Relaxed structures: amorphous Y64Ta36 oxide

A learned potential made each cell by melting and quenching, and DFT then relaxed it at 0 K.

A cell of the glass, with its volume free (O67Ta13Y23), relaxed in r2SCAN+rVV10:
103
Lattice="11.1571 0 0 0 11.1571 0 0 0 11.1571" pbc="T T T"
Ta 8.08 0.032 0.146
Ta 0.841 3.647 0.186
O 4.022 5 0.183
O 2.502 10.965 0.246
O 8.286 5.9 0.38
O 0.478 1.678 0.637
O 2.019 7.8 0.747
O 4.581 1.422 0.995
O 4.746 9.077 1.088
O 11.116 10.008 1.177
O 8.567 1.487 1.347
Y 9.468 8.348 1.414
O 2.625 3.056 1.508
O 5.947 6.136 1.456
Y 3.879 6.913 1.491
O 6.767 10.836 1.649
O 11.136 4.18 1.818
Y 6.468 1.983 2.052
Ta 7.655 5.811 2.195
Y 2.887 0.672 2.267
O 7.334 8.252 2.369
Y 10.181 2.344 2.545
O 7.805 3.946 2.619
O 5.023 3.647 2.66
O 2.545 5.507 2.712
Ta 5.731 9.433 2.694
O 9.357 6.63 2.831
O 0.597 0.853 3.036
O 2.189 9.91 2.989
O 9.488 9.84 3.196
Ta 3.324 3.905 3.333
Ta 0.253 10.054 3.28
O 0.384 8.107 3.394
O 4.71 10.97 3.395
Y 0.313 5.834 3.52
O 4.355 7.925 3.495
O 3.041 2.103 4.099
O 7.028 6.13 4.074
O 6.555 1.808 4.354
Y 8.432 8.292 4.387
O 0.612 3.683 4.473
Y 6.494 4.009 4.61
O 6.363 9.169 4.581
Y 2.355 8.399 4.653
O 9.932 1.941 4.765
O 4.189 4.621 4.909
Y 1.108 1.423 5.105
O 1.661 6.467 5.095
O 0.667 10.298 5.169
Y 5.46 7.103 5.307
Y 4.649 0.897 5.406
O 10.264 5.633 5.455
O 8.408 3.755 5.729
Y 8.156 1.119 5.802
O 8.403 10.093 5.847
Ta 10.342 3.704 5.868
O 7.478 7.651 6.347
O 6.162 5.189 6.473
O 2.68 0.658 6.551
O 6.203 0.219 6.78
O 4.777 2.689 6.806
O 4.987 8.811 6.805
Ta 6.851 9.546 6.823
O 0.316 2.328 6.91
O 3.92 6.521 6.891
O 2.129 8.446 6.886
Y 8.341 5.725 6.982
Ta 4.321 4.623 7.06
Y 1.025 6.23 7.08
O 2.43 4.307 7.286
Y 1.284 10.312 7.574
O 10.276 4.416 7.677
O 8.206 1.936 7.821
O 10.332 10.725 7.772
Y 2.571 2.24 8.158
O 10.193 7.074 8.155
Ta 3.8 8.074 8.227
O 7.447 9.395 8.529
Y 10.174 1.698 8.636
Y 6.276 2.408 8.75
O 4.891 4.336 8.831
O 7.733 5.095 8.947
O 3.495 9.798 8.944
O 2.204 7.032 8.969
Y 9.564 9.11 9.018
O 1.139 0.84 9.192
O 4.955 7.364 9.495
O 4.264 1.709 9.571
O 0.71 9.364 9.729
Y 9.698 5.444 9.843
O 2.326 3.268 10.139
O 6.738 0.583 10.155
O 9.787 0.232 10.341
O 10.485 3.355 10.256
Y 6.118 5.581 10.386
Ta 1.067 7.481 10.426
Y 4.594 10.771 10.615
O 0.785 5.509 10.679
O 10.33 7.52 10.755
Ta 0.703 11.108 10.914
O 6.039 3.281 10.965
Ta 4.07 3.115 11.126
O 8.323 9.355 11.059

A cell of the glass, with its volume free (O67Ta13Y23), relaxed in r2SCAN+rVV10:
103
Lattice="11.1411 0 0 0 11.1411 0 0 0 11.1411" pbc="T T T"
O 5.609 6.502 0.024
O 7.668 9.209 0.054
O 2.992 10.879 0.225
Y 10.416 5.043 0.264
O 0.779 6.526 0.347
O 9.027 6.804 0.604
O 8.297 4.087 0.677
O 5.276 9.189 0.846
O 5.95 0.619 0.933
O 2.825 8.193 1.046
Y 1.605 1.322 1.094
O 3.465 5.576 1.377
O 8.6 11.102 1.401
O 0.947 3.782 1.46
Ta 6.988 10.181 1.599
Ta 1.559 7.076 1.936
O 5.582 3.733 2.032
Y 5.24 7.152 2.115
Y 3.342 10.046 2.25
O 10.728 1.764 2.264
O 1.018 10.572 2.311
O 7.734 2.161 2.415
Ta 7.5 4.06 2.405
O 3.403 1.202 2.502
O 11.008 7.871 2.479
O 7.111 8.507 2.642
O 9.671 4.799 2.731
O 6.999 5.865 2.811
Y 8.867 7.24 2.923
Y 5.468 1.65 3.009
Ta 11.041 3.431 3.035
Y 3.188 4.184 3.123
Y 9.145 0.616 3.448
O 1.766 5.886 3.393
O 2.035 8.553 3.455
O 6.723 10.959 3.471
O 4.61 8.735 3.598
Ta 0.316 9.484 3.703
O 9.496 9.475 3.783
O 4.471 5.823 3.882
O 1.385 3.199 4.184
O 7.432 3.671 4.409
O 9.905 2.649 4.522
O 4.364 2.892 4.615
O 0.072 11.099 4.778
Y 3.252 7.403 4.871
Y 6.46 9.048 4.879
O 7.803 7.065 5.036
Y 6.209 5.495 5.141
O 0.292 8.435 5.537
O 8.696 0.794 5.803
Y 0.569 1.819 5.889
Ta 8.43 2.793 5.877
O 2.808 1.047 5.987
O 5.239 7.348 6.091
O 2.783 9.155 6.251
Ta 3.711 2.865 6.422
O 5.32 10.633 6.372
Y 9.909 10.047 6.509
O 2.302 6.43 6.607
O 7.788 9.327 6.634
O 6.796 2.173 6.662
O 4.732 4.455 6.726
O 8.205 4.554 6.768
Ta 3.528 10.661 6.882
O 2.001 3.383 6.961
O 10.689 5.7 6.965
O 10.05 2.81 7.119
Ta 0.621 7.269 7.085
Y 8.108 7.153 7.24
O 0.291 0.345 7.555
Y 7.126 0.094 7.708
O 10.041 8.201 7.782
Y 4.267 6.472 7.896
O 4.187 2.214 8.174
Ta 9.81 4.431 8.242
Y 6.289 3.523 8.31
O 6.376 5.762 8.31
O 1.327 7.763 8.718
O 3.232 10.676 8.709
O 9.149 10.723 8.671
Y 2.092 3.263 9.232
O 9.402 6.084 9.24
O 7.409 7.859 9.242
O 8.367 3.717 9.258
O 5.822 10.226 9.314
Ta 10.809 0.364 9.397
O 6.619 1.517 9.391
O 4.262 8.065 9.406
O 0.106 4.125 9.455
O 3.501 5.039 9.522
O 1.293 1.417 9.968
Y 9.5 8.379 10.112
Y 2.347 9.095 10.14
Y 4.57 0.815 10.185
Ta 5.93 8.612 10.203
Y 7.46 5.684 10.324
O 0.123 9.905 10.309
O 9.873 1.582 10.44
O 5.993 3.898 10.506
Y 7.892 1.894 11.122
O 3.439 2.912 11.124
Ta 4.373 4.617 11.122

A cell of the glass, with its volume free (O67Ta13Y23), relaxed in r2SCAN+rVV10:
103
Lattice="11.1833 0 0 0 11.1833 0 0 0 11.1833" pbc="T T T"
O 10.352 5.097 0.03
O 0.112 10.045 0.173
Ta 0.689 8.268 0.286
O 5.403 2.531 0.527
O 7.407 6.396 0.548
O 5.104 7.997 0.897
Ta 9.423 2.209 0.981
O 1.554 1.969 1.052
O 3.287 3.677 1.088
Y 1.106 4.382 1.15
O 7.936 1.003 1.273
O 8 3.606 1.273
O 10.406 7.771 1.304
Ta 3.557 1.596 1.424
Y 9.342 9.965 1.44
O 2.169 8.593 1.487
O 5.09 0.312 1.647
O 10.409 0.717 1.616
Y 9.256 5.575 1.885
O 7.511 8.764 1.854
O 5.384 5.316 2.027
O 10.503 3.26 2.144
Ta 6.488 7.217 2.208
O 2.667 6.098 2.364
Y 4.121 9.517 2.363
Y 6.52 2.193 2.521
Ta 3.735 4.684 2.726
O 2.743 0.418 2.814
O 0.003 5.728 2.954
Y 0.696 1.388 3.076
O 4.375 2.619 3.168
O 1.755 3.729 3.292
O 7.687 6.223 3.344
O 5.321 7.842 3.547
O 10.885 9.217 3.482
Y 1.323 7.668 3.572
O 7.553 0.869 4.085
O 3.004 8.963 4.236
O 10.047 0.34 4.305
O 5.139 10.574 4.25
O 6.493 3.406 4.379
Ta 0.314 4.444 4.443
O 9.54 4.254 4.555
O 3.986 4.789 4.69
O 0.141 2.514 4.826
O 1.516 5.987 5.006
Y 3.156 11.053 5.146
Ta 4.68 3.075 5.183
Ta 10.815 10 5.184
Y 7.709 5.124 5.323
Ta 6.587 11.119 5.316
Y 9.229 2.065 5.409
O 3.062 2.108 5.537
O 1.059 0.079 5.635
Y 4.713 8.251 5.621
O 6.845 9.243 5.747
O 0.752 8.598 5.92
O 9.178 6.79 5.994
O 5.462 1.351 6.069
O 0.724 4.239 6.434
O 9.36 9.636 6.418
O 6.579 6.758 6.539
Ta 8.084 8.046 6.715
O 7.994 3.297 6.817
O 5.484 3.741 6.803
Ta 2.215 5.524 6.786
O 3.75 6.663 6.759
O 7.581 0.602 6.916
Y 1.152 2.063 6.857
O 3.921 9.958 6.881
O 10.199 1.811 7.416
O 3.099 4.134 7.678
Ta 6.52 2.234 7.757
Y 5.282 5.585 8.09
Y 0.905 8.744 8.124
O 1.417 6.452 8.185
O 10.032 5.233 8.453
O 8.18 8.467 8.517
Y 9.031 10.835 8.55
O 2.137 1.337 8.681
Y 9.214 3.291 8.708
O 11.14 10.586 8.708
O 5.06 1.641 8.842
Y 3.785 10.733 8.933
O 6.819 3.949 9.048
O 7.739 1.556 9.188
O 5.43 7.332 9.308
Y 3.286 3.105 9.69
Ta 0.152 5.689 9.665
O 10.98 7.677 9.742
O 2.442 8.987 9.719
O 1.265 4.089 9.917
O 5.528 10.092 9.966
O 4.343 5.053 10.081
Y 0.839 0.703 10.413
O 10.16 2.112 10.436
Y 6.924 8.436 10.43
Y 3.675 7.228 10.63
O 8.306 10.252 10.622
Y 6.391 0.641 10.81
O 3.324 0.813 10.887
O 1.562 6.441 11.095
Y 6.254 4.53 11.15

A cell of the glass, with its volume free (O67Ta13Y23), relaxed in r2SCAN+rVV10:
103
Lattice="11.225 0 0 0 11.225 0 0 0 11.225" pbc="T T T"
O 7.623 4.245 0.024
Y 6.37 5.986 0.609
O 6.571 10.435 0.815
Y 0.965 5.963 0.893
O 10.903 7.829 1.041
O 8.676 0.954 1.142
O 3.794 7.451 1.142
Ta 5.268 9.047 1.065
O 10.204 4.957 1.164
Y 10.661 2.631 1.294
O 1.455 3.638 1.347
Ta 3.104 2.703 1.403
O 5.026 1.763 1.522
Y 0.067 10.129 1.526
Y 7.116 2.669 1.565
Y 8.724 8.261 1.67
O 6.534 7.858 1.826
O 3.978 4.24 2.12
O 11.048 0.895 2.544
O 4.455 9.838 2.601
O 2.723 1.444 2.708
O 9.006 3.037 2.724
O 6.496 4.832 2.661
O 1.596 6.557 2.94
O 1.427 9.75 3.145
O 9.533 9.814 3.081
Y 3 8.299 3.275
Y 8.843 0.753 3.44
O 8.983 7.071 3.407
Y 4.848 0.721 3.544
O 6.733 1.918 3.678
Ta 4.85 4.977 3.744
Y 8.563 5.002 3.767
O 4.644 6.793 3.911
O 10.835 4.794 4.092
Y 1.063 0.437 4.269
O 6.958 10.606 4.288
Ta 1.013 5.866 4.605
O 2.88 5.111 4.681
O 4.27 3.114 4.751
Y 9.656 8.469 4.884
O 10.209 1.107 5.201
O 1.397 2.507 5.206
O 3.038 11.094 5.204
O 0.378 7.472 5.326
O 5.81 5.042 5.428
O 8.433 3.781 5.548
O 2.907 7.945 5.649
O 5.383 0.901 5.849
Y 6.484 2.894 5.848
Y 10.495 3.231 5.774
Ta 2.768 3.529 5.94
O 0.188 10.008 5.978
O 8.859 6.676 6.107
Ta 6.907 10.694 6.107
O 1.035 4.83 6.358
O 8.506 9.715 6.405
Y 4.595 6.632 6.499
Ta 1.516 8.826 6.626
O 7.747 1.031 6.82
O 5.284 9.828 6.769
Ta 3.891 0.234 6.86
Y 9.9 0.177 7.176
O 3.321 2.085 7.156
O 3.44 4.83 7.356
O 6.377 7.366 7.649
O 9.95 2.528 7.745
O 2.598 10.032 7.667
Ta 8.187 6.79 7.803
O 0.797 7.83 7.983
O 6.003 3.191 8.066
O 0.614 0.653 8.287
Y 1.41 5.669 8.541
O 3.75 7.326 8.594
O 9.168 8.068 8.634
O 1.323 3.407 8.729
O 4.328 0.267 8.758
O 8.46 5.144 8.76
Y 7.943 2.814 8.925
Y 5.259 9.145 8.907
Y 4.079 3.608 9.113
Ta 0.008 2.222 9.243
O 9.309 0.708 9.39
O 6.884 10.461 9.508
Y 2.146 11.199 9.801
O 10.906 5.9 9.937
Y 10.902 8.265 10.087
O 9.889 3.237 10.337
O 2.615 5.077 10.307
O 4.983 5.255 10.368
Ta 3.658 6.78 10.453
O 1.824 7.339 10.477
O 7.034 1.707 10.597
O 5.53 7.792 10.62
O 0.9 9.905 10.744
Ta 8.22 11.169 10.73
Y 5.193 0.665 10.778
O 3.377 2.071 10.759
Ta 9.289 5.176 10.756
O 0.641 1.449 10.871
O 4.103 9.947 10.871
O 8.366 6.779 11.183
O 9.347 9.727 11.218

A cell of the glass, with its volume free (O63Ta12Y22), relaxed in r2SCAN+rVV10:
97
Lattice="10.8538 0 0 0 10.8538 0 0 0 10.8538" pbc="T T T"
O 10.629 2.728 0.2
O 7.868 2.161 0.467
O 9.823 5.341 0.499
O 7.257 9.864 0.642
O 9.072 7.955 0.67
O 9.843 10.774 0.658
O 6.137 7.53 0.961
O 6.564 4.69 1.07
Ta 1.54 2.84 1.184
O 3.912 5.784 1.16
O 1.38 6.979 1.394
Y 1.132 10.067 1.392
O 3.326 10.428 1.403
Ta 9.449 1.831 1.54
Ta 10.375 6.765 1.538
O 3.344 2.171 1.566
Y 5.666 2.833 1.879
Y 5.338 9.49 1.899
Ta 8.682 9.609 1.863
Ta 5.648 6.124 2.054
O 0.573 1.417 2.283
O 5.732 0.784 2.4
O 1.38 4.183 2.373
O 9.219 3.251 2.618
O 10.353 8.759 2.588
O 8.84 0.479 2.904
Y 2.684 5.724 3.243
O 7.349 9.184 3.213
O 10.045 6.163 3.258
O 4.597 7.235 3.315
O 4.581 4.251 3.422
Y 3.318 0.785 3.457
O 6.995 6.105 3.453
O 1.713 10.134 3.711
O 4.668 9.846 4.014
O 6.852 3.164 4.056
Y 8.61 4.69 4.106
Y 6.781 0.407 4.427
Y 10.724 0.649 4.66
O 1.862 7.202 4.701
Y 10.597 7.839 4.735
O 4.71 1.676 4.94
O 1.871 1.81 4.91
Y 6.329 7.775 4.916
O 10.282 3.438 5.177
Ta 5.349 3.628 5.175
O 2.142 4.634 5.171
Y 3.023 8.979 5.201
O 8.518 7.439 5.543
O 8.622 0.855 5.559
O 10.428 9.688 5.682
Ta 1.116 3.197 5.958
O 5.479 5.352 5.988
O 6.697 9.68 6.037
O 8.241 4.789 6.366
O 6.331 2.571 6.538
O 10.641 6.208 6.54
O 4.473 7.659 6.502
O 3.76 10.581 6.62
Y 8.638 2.601 6.846
O 3.897 3.274 6.801
Y 1.974 6.144 6.798
O 0.128 1.73 6.928
Ta 4.515 1.412 6.994
Y 8.741 10.03 7.135
Ta 8.838 6.403 7.152
O 1.795 8.41 7.214
O 6.935 7.18 7.536
O 1.392 4.028 7.738
Ta 5.289 6.209 7.798
Y 5.328 9.359 7.848
O 5.815 0.69 8.067
O 9.634 8.048 8.193
O 3.47 5.783 8.434
O 8.608 1.007 8.477
O 10.809 10.274 8.539
O 3.385 1.505 8.721
Ta 0.633 8.562 8.651
O 9.411 3.429 8.801
O 7.299 9.521 8.828
O 5.866 4.693 8.852
Y 3.718 3.681 9.049
Y 10.742 1.428 9.085
O 8.551 5.93 9.078
O 1.059 6.636 9.16
O 5.081 7.548 9.272
Y 0.118 4.719 9.516
Y 7.004 0.558 9.903
Y 7.457 7.79 9.953
Y 7.744 4.19 10.104
O 4.815 10.291 10.173
O 1.677 8.896 10.268
Y 2.949 6.975 10.412
O 2.057 3.939 10.493
O 5.078 2.216 10.56
Ta 3.682 0.837 10.661
O 1.728 0.985 10.68

A cell of the glass, with its volume free (O67Ta13Y23), relaxed in r2SCAN+rVV10:
103
Lattice="11.3343 0 0 0 11.3343 0 0 0 11.3343" pbc="T T T"
O 4.341 0.961 0.121
Ta 2.134 0.508 0.292
Y 3.94 3.527 0.298
O 2.274 5.014 0.294
O 0.74 8.059 0.298
O 9.391 9.408 0.398
O 2.721 10.032 0.528
O 5.066 5.287 0.845
O 8.495 6.547 0.812
O 1.986 2.394 0.876
O 6.742 10.312 0.861
O 10.15 3.133 1.103
O 11.08 5.69 1.065
O 3.224 7.55 1.386
Y 11.303 9.763 1.372
Ta 5.795 0.503 1.464
O 7.738 3.882 1.512
O 6.212 7.41 1.604
O 5.276 2.598 1.947
Y 7.925 8.601 1.876
Y 1.539 6.23 1.991
O 1.441 0.079 2.246
Ta 4.606 6.639 2.241
Y 9.553 5.081 2.295
O 9.974 7.995 2.577
O 7.206 1.109 2.709
O 4.752 11.012 2.673
Y 3.047 9.64 2.815
Y 0.971 2.179 2.852
Ta 6.884 3.021 2.947
O 3.468 5.3 3.099
O 1.024 8.711 3.139
O 0.429 4.37 3.344
O 4.523 8.06 3.541
O 8.677 3.246 3.943
O 6.255 4.558 3.925
O 2.626 2.075 4.134
O 7.277 9.026 4.087
Ta 10.917 8.055 4.218
O 9.954 9.857 4.313
Y 3.993 3.7 4.546
O 9.925 6.293 4.513
O 1.161 6.75 4.605
O 11.224 1.435 4.658
O 5.652 2.128 4.717
O 3.234 10.19 5.036
Ta 0.519 5.043 5.186
Ta 8.311 10.073 5.21
O 8.472 0.709 5.328
Y 5.099 9.055 5.334
Y 8.014 5.058 5.402
Ta 9.76 2.197 5.487
Y 2.069 0.548 5.733
O 10.252 4.062 5.747
O 2.137 4.254 5.734
O 6.582 6.627 6.048
O 3.827 7.382 6.027
O 6.475 10.775 5.953
Ta 6.639 1.374 6.056
O 11.275 8.5 6.138
O 7.792 2.914 6.411
O 4.88 4.455 6.683
O 8.773 9.181 6.754
Y 1.836 7.369 6.908
O 0.404 5.712 7.033
O 3.117 1.675 7.22
O 10.293 1.99 7.231
Ta 4.929 6.315 7.169
O 0.59 10.935 7.275
O 8.385 5.219 7.554
O 5.683 8.388 7.573
O 5.943 1.673 7.732
Y 7.908 7.363 7.891
Ta 10.859 9.35 7.884
Y 2.82 3.763 7.962
Y 10.346 4.254 8.115
O 3.239 6.111 8.186
Y 6.523 3.793 8.35
O 6.07 5.989 8.733
O 9.882 7.9 8.745
O 1.117 8.582 8.651
Y 0.136 1.04 8.965
O 0.952 3.298 8.953
O 9.927 10.673 8.951
Y 4.309 0.851 9.064
O 3.747 9.854 9.1
Ta 5.482 9.097 9.315
O 6.203 10.857 9.429
O 4.436 3.228 9.463
O 2.234 0.904 9.777
O 9.81 2.481 9.816
O 7.33 8.373 9.849
O 10.398 5.254 9.943
O 7.478 4.111 10.272
Y 8.206 10.599 10.379
O 4.775 7.804 10.49
Y 2.604 8.324 10.491
Y 10.191 7.175 10.894
Y 6.587 6.273 11.019
Y 0.452 3.998 11.058
O 0.293 0.154 11.198
Ta 8.625 2.9 11.205
O 7.658 1.327 11.302
